Relaxed structures from a DFT study of the aqueous cleavage of the Si-Si bond of Si(SiH3)F2-SiH3 (a cluster model of silicon) by HF2⁻; 3 further explicit waters

They can include metastable forms and fragments. Learned potentials proposed many of the starting structures.

The reactants' complex (4 F, 13 H, 3 O and 3 Si atoms, charge -1, singlet), relaxed in B3LYP-D4 in a continuum of water:
23
pbc="F F F"
F 1.297 2.899 0.649
Si 0.979 1.3 0.91
F 1.834 1.115 2.306
Si 2.116 0.111 -0.752
Si -1.29 1.166 1.46
F 0.471 -1.19 1.327
F 1.886 -2.347 2.78
O -1.77 -0.484 -2.285
O -0.994 -2.394 -0.484
O -0.412 1.795 -1.557
H 2.819 1.052 -1.669
H 1.211 -0.732 -1.564
H 3.152 -0.757 -0.129
H -1.927 2.506 1.316
H -1.44 0.756 2.883
H -2.035 0.212 0.61
H 1.268 -1.836 2.143
H -1.471 -0.798 -3.152
H -1.493 -1.191 -1.647
H -0.45 -1.954 0.221
H -1.764 -2.755 -0.02
H -1.052 2.519 -1.503
H -0.936 1.007 -1.843

The products' complex (4 F, 13 H, 3 O and 3 Si atoms, charge -1, singlet), relaxed in B3LYP-D4 in a continuum of water:
23
pbc="F F F"
F 1.745 1.828 -2.306
Si 1.409 1.367 -0.706
F 2.396 0.064 -0.848
Si -0.911 1.277 -1.047
Si 0.829 -2.362 -2.432
F 2.183 2.699 -0.138
F 1.124 0.894 0.973
O -0.569 2.061 2.925
O -2.252 -0.193 2.68
O 0.055 -1.479 1.881
H -1.452 -0.031 -0.594
H -1.573 2.336 -0.237
H -1.305 1.475 -2.467
H 0.105 -3.429 -3.169
H 0.34 -1.042 -2.898
H 2.282 -2.485 -2.698
H 0.512 -0.692 1.518
H 0.099 1.786 2.271
H -1.231 1.336 2.885
H -2.824 -0.078 1.905
H -1.495 -0.739 2.355
H 0.564 -2.511 -0.982
H -0.031 -2.081 1.126

An intermediate (4 F, 13 H, 3 O and 3 Si atoms, charge -1, singlet), relaxed in B3LYP-D4 in a continuum of water:
23
pbc="F F F"
F 1.268 0.434 -1.364
Si -0.366 0.401 -1.708
F -0.044 -0.526 -3.132
Si -1.601 -1.31 -0.664
Si -1.237 2.24 -2.892
F -0.235 -0.548 3.471
F -0.631 1.386 -0.208
O 0.669 1.2 2.112
O 1.446 -2.396 2.246
O 2.684 -0.229 1.008
H -0.912 -1.768 0.575
H -1.821 -2.511 -1.518
H -2.943 -0.81 -0.252
H -2.657 2.47 -2.499
H -1.21 2.089 -4.373
H -0.491 3.487 -2.556
H 0.118 1.315 1.3
H 1.502 0.779 1.764
H 0.91 -2.876 1.596
H 2.312 -0.147 0.111
H 0.798 -1.848 2.737
H 2.315 -1.072 1.364
H 0.126 0.237 2.881

An intermediate (4 F, 13 H, 3 O and 3 Si atoms, charge -1, singlet), relaxed in B3LYP-D4 in a continuum of water:
23
pbc="F F F"
F -1.443 0.989 2.026
Si -0.86 0.116 0.655
F 0.233 -0.787 1.7
Si -2.549 -1.589 0.952
Si -2.162 1.352 -0.964
F -0.114 -0.792 -0.737
F 0.437 1.293 0.5
O 2.822 -1.235 1.309
O 2.369 -0.778 -1.154
O 2.386 1.781 -1.234
H -3.94 -1.02 0.903
H -2.581 -2.676 -0.085
H -2.522 -2.34 2.255
H -3.008 0.458 -1.826
H -3.155 2.33 -0.399
H -1.384 2.168 -1.96
H 2.506 0.231 -1.292
H 1.887 -1.042 1.569
H 2.689 -0.974 -0.19
H 1.359 -0.855 -1.068
H 1.601 1.769 -0.635
H 3.361 -0.557 1.746
H 2.069 2.157 -2.071

An intermediate (4 F, 13 H, 3 O and 3 Si atoms, charge -1, singlet), relaxed in B3LYP-D4 in a continuum of water:
23
pbc="F F F"
F 2.349 -0.579 -1.366
Si 1.224 -1.746 -1.667
F 1.434 -2.444 -3.137
Si -0.603 -2.21 -0.273
Si 0.11 0.699 2.768
F 0.235 -0.515 -2.466
F 2.218 -2.915 -0.941
O 1.735 1.799 0.128
O -0.226 1.83 -1.42
O -2.243 1.841 0.177
H -1.604 -2.98 -1.066
H -0.243 -3.026 0.914
H -1.263 -0.963 0.188
H -1.4 0.906 2.567
H 0.016 -0.779 3.13
H 0.15 1.244 4.193
H -1.059 1.806 -0.822
H 2.224 1.031 -0.223
H -0.146 0.945 -1.871
H 0.613 1.873 -0.764
H -2.939 1.213 -0.078
H 1.322 1.463 0.998
H -1.904 1.505 1.034
